Relaxed surfaces of Ta3AlB8 (P6/mmm)

Miller indices refer to the conventional cell with roughly a = 3.0 Å, c = 13.5 Å. A slab's termination, or an adsorbate's site, needn't be the most stable one. Unless it was free, the lattice is the bulk crystal's, which may come from another functional.

A (0001) slab with CO added as an adsorbate (Al4B32COTa12), relaxed in RPBE with the first 26 atoms held:
50
Lattice="3.0688 5.3153 0 -3.0688 5.3153 0 0 0 28.5215" pbc="T T F"
Al 0 0 6.323
Al 0 5.315 6.323
B 0 1.766 7.912
B 0 3.55 7.912
B 0 7.081 7.912
B 0 8.865 7.912
B -1.534 4.424 7.981
B 1.534 4.424 7.981
B -1.534 6.206 7.981
B 1.534 6.206 7.981
Ta -1.534 2.658 9.644
Ta 1.534 2.658 9.644
Ta 0 0 9.696
Ta 0 5.315 9.696
B 0 1.776 11.326
B 0 3.539 11.326
B -1.534 4.425 11.324
B 1.534 4.425 11.324
B -1.534 6.205 11.324
B 1.534 6.205 11.324
B 0 7.091 11.326
B 0 8.855 11.326
Ta 0 0 13
Ta -1.534 2.658 13.022
Ta 1.534 2.658 13.022
Ta 0 5.315 13
B 0 1.767 14.713
B 0 3.548 14.713
B -1.535 4.434 14.708
B 1.535 4.434 14.708
B -1.534 6.197 14.708
B 1.534 6.197 14.708
B 0 7.082 14.715
B 0 8.864 14.715
Ta 0 0.008 16.409
Ta 0 5.307 16.408
Ta -1.525 7.973 16.358
Ta 1.525 7.973 16.358
B 0 1.771 18.108
B 0 3.546 18.107
B -1.533 4.43 18.135
B 1.533 4.43 18.135
B -1.536 6.201 18.135
B 1.536 6.201 18.135
B 0 7.068 18.083
B 0 8.878 18.083
Al -1.526 7.974 19.605
Al 1.526 7.973 19.606
C 0.002 2.674 21.177
O 0.003 2.695 22.358
